Relaxed point defects in Ga3Ni4Ge4 (R-3m)

Each is one defect in a periodic cell, named by the atoms that it adds and removes. Nearby atoms may have rearranged, and its site needn't be the most stable one. Unless it was free, the lattice is the bulk crystal's, which may come from another functional.

One interstitial H atom (Ga9Ge12HNi12), relaxed in r2SCAN with the lattice free:
34
Lattice="12.0731 2.3324 -11.5852 18.0887 -1.1673 -11.6075 -24.085 -2.2989 11.6564" pbc="T T T"
Ge 22.085 1.121 -18.188
Ni 18.101 1.166 -15.729
Ge 16.101 0.01 -14.802
Ge 20.111 0.004 -14.812
Ga 14.111 1.177 -13.308
Ni 16.101 0.02 -12.354
Ni 12.108 0.015 -12.335
Ga 10.111 -1.128 -11.571
Ga 14.117 -1.144 -11.591
Ni 10.138 1.208 -10.766
Ga 12.142 -0.07 -9.874
Ga 8.063 0.007 -9.837
Ge 6.023 1.127 -8.344
Ni 7.978 -0.05 -7.409
Ni 3.989 -0.024 -7.42
Ge 1.991 -1.169 -6.558
Ge 5.997 -1.195 -6.588
Ge 4.022 0.004 -4.958
Ge 0.015 0.015 -4.938
Ni -1.976 -1.135 -4.091
Ni 2.024 -1.142 -4.119
Ge 0.024 -2.31 -3.197
Ga -5.976 -1.123 -1.677
Ga -1.969 -1.138 -1.684
Ni -3.938 -2.279 -0.691
Ga 0.043 0.02 -0.13
Ni -5.978 -1.15 0.757
Ni -9.993 -1.121 0.787
H -12.855 -0.456 1.699
Ga -8.029 -2.214 1.763
Ge -10.075 -1.164 3.269
Ge -14.115 -1.195 3.39
Ni -12.087 -2.359 4.184
Ge -16.061 -2.306 6.686
